Relaxed structures from a DFT study of (3-aminopropyl)triethoxysilane adsorbed on Si(100)-(2×1), with one H on each dimer atom

They can include metastable forms and reference structures, such as a clean host or a free molecule. Learned potentials proposed many of the starting structures, and made any amorphous part.

A slab (H48Si112), relaxed in r2SCAN+rVV10 with the first 64 atoms held:
160
Lattice="15.3747 0 0 0 15.3747 0 0 0 27" pbc="T T F"
H 1.139 0 5.006
H 2.704 0 5.006
H 4.983 0 5.006
H 6.548 0 5.006
H 8.827 0 5.006
H 10.392 0 5.006
H 12.671 0 5.006
H 14.235 0 5.006
H 1.137 3.844 5
H 2.707 3.844 5
H 4.98 3.844 5
H 6.551 3.844 5
H 8.824 3.844 5
H 10.395 3.844 5
H 12.668 3.844 5
H 14.238 3.844 5
H 1.139 7.687 5.006
H 2.704 7.687 5.006
H 4.983 7.687 5.006
H 6.548 7.687 5.006
H 8.827 7.687 5.006
H 10.392 7.687 5.006
H 12.671 7.687 5.006
H 14.235 7.687 5.006
H 1.137 11.531 5
H 2.707 11.531 5
H 4.98 11.531 5
H 6.551 11.531 5
H 8.824 11.531 5
H 10.395 11.531 5
H 12.668 11.531 5
H 14.238 11.531 5
Si 0 0 5.928
Si 3.844 0 5.928
Si 7.687 0 5.928
Si 11.531 0 5.928
Si 0 3.844 5.928
Si 3.844 3.844 5.928
Si 7.687 3.844 5.928
Si 11.531 3.844 5.928
Si 0 7.687 5.928
Si 3.844 7.687 5.928
Si 7.687 7.687 5.928
Si 11.531 7.687 5.928
Si 0 11.531 5.928
Si 3.844 11.531 5.928
Si 7.687 11.531 5.928
Si 11.531 11.531 5.928
Si 0 1.922 7.287
Si 3.844 1.922 7.287
Si 7.687 1.922 7.287
Si 11.531 1.922 7.287
Si 0 5.766 7.287
Si 3.844 5.766 7.287
Si 7.687 5.766 7.287
Si 11.531 5.766 7.287
Si 0 9.609 7.287
Si 3.844 9.609 7.287
Si 7.687 9.609 7.287
Si 11.531 9.609 7.287
Si 0 13.453 7.287
Si 3.844 13.453 7.287
Si 7.687 13.453 7.287
Si 11.531 13.453 7.287
Si 1.922 1.956 8.644
Si 5.766 1.955 8.645
Si 9.609 1.955 8.644
Si 13.453 1.955 8.644
Si 1.922 5.733 8.644
Si 5.766 5.733 8.645
Si 9.609 5.733 8.644
Si 13.453 5.733 8.644
Si 1.922 9.642 8.644
Si 5.766 9.643 8.644
Si 9.609 9.642 8.644
Si 13.453 9.643 8.644
Si 1.922 13.42 8.644
Si 5.766 13.42 8.644
Si 9.609 13.42 8.644
Si 13.453 13.42 8.644
Si 1.921 0 9.917
Si 5.766 0 9.918
Si 9.609 0 9.918
Si 13.454 0 9.917
Si 1.922 7.688 9.918
Si 5.765 7.688 9.918
Si 9.609 7.687 9.918
Si 13.453 7.688 9.918
Si 1.922 3.844 10.086
Si 5.766 3.844 10.086
Si 9.609 3.844 10.086
Si 13.453 3.844 10.086
Si 1.922 11.531 10.086
Si 5.766 11.531 10.086
Si 9.609 11.531 10.086
Si 13.453 11.531 10.086
Si 0 0 11.234
Si 3.843 0 11.232
Si 7.687 0 11.235
Si 11.532 0 11.232
Si 0 7.688 11.234
Si 3.844 7.688 11.234
Si 7.688 7.687 11.234
Si 11.531 7.688 11.235
Si 0 3.844 11.488
Si 3.844 3.844 11.488
Si 7.687 3.844 11.487
Si 11.531 3.844 11.487
Si 0 11.531 11.488
Si 3.844 11.531 11.487
Si 7.687 11.531 11.487
Si 11.531 11.531 11.487
Si 0 1.813 12.728
Si 3.844 1.812 12.726
Si 7.688 1.813 12.728
Si 11.531 1.812 12.726
Si 0 5.875 12.728
Si 3.844 5.875 12.728
Si 7.687 5.875 12.727
Si 11.531 5.875 12.728
Si 0 9.5 12.727
Si 3.844 9.5 12.728
Si 7.687 9.5 12.727
Si 11.531 9.5 12.728
Si 0 13.562 12.728
Si 3.844 13.563 12.726
Si 7.688 13.562 12.728
Si 11.531 13.563 12.726
Si 1.922 1.204 13.947
Si 5.766 1.204 13.947
Si 9.609 1.205 13.947
Si 13.452 1.204 13.947
Si 1.922 6.483 13.947
Si 5.766 6.484 13.947
Si 9.609 6.483 13.947
Si 13.453 6.484 13.947
Si 1.921 8.892 13.947
Si 5.766 8.892 13.947
Si 9.609 8.892 13.947
Si 13.453 8.892 13.947
Si 1.922 14.171 13.947
Si 5.766 14.171 13.947
Si 9.609 14.171 13.947
Si 13.452 14.171 13.947
H 1.923 1.741 15.34
H 5.767 1.741 15.34
H 9.609 1.739 15.341
H 13.451 1.742 15.34
H 1.922 5.948 15.341
H 5.766 5.948 15.341
H 9.608 5.947 15.34
H 13.454 5.949 15.341
H 1.92 9.426 15.341
H 5.767 9.427 15.341
H 9.607 9.428 15.34
H 13.454 9.427 15.341
H 1.922 13.634 15.34
H 5.768 13.634 15.34
H 9.608 13.636 15.341
H 13.452 13.634 15.34

The free adsorbate (C9H23NO3Si), relaxed in r2SCAN+rVV10:
37
C9H23NO3Si
N -1.867 1.582 -2.319
C -1.071 2.411 -1.42
C -1.401 2.312 0.072
C -1.345 0.886 0.639
Si 0.229 -0.044 0.323
O 0.35 -0.589 -1.213
C 0.262 -1.946 -1.645
C -1.17 -2.437 -1.665
O 1.434 1.015 0.622
C 2.799 0.733 0.303
C 3.2 1.441 -0.972
O 0.354 -1.393 1.248
C 0.352 -1.356 2.673
C -0.905 -2.002 3.214
H -2.856 1.695 -2.126
H -1.638 0.606 -2.17
H -0.022 2.145 -1.58
H -1.174 3.455 -1.732
H -0.696 2.944 0.621
H -2.399 2.732 0.243
H -2.164 0.281 0.232
H -1.518 0.919 1.721
H 0.693 -1.978 -2.648
H 0.87 -2.579 -0.991
H -1.784 -1.815 -2.319
H -1.595 -2.42 -0.66
H -1.213 -3.463 -2.035
H 2.952 -0.349 0.207
H 3.404 1.077 1.147
H 3.043 2.516 -0.873
H 2.605 1.079 -1.81
H 4.255 1.264 -1.191
H 1.239 -1.894 3.019
H 0.441 -0.323 3.032
H -1.791 -1.457 2.887
H -0.89 -2.013 4.306
H -0.984 -3.03 2.858
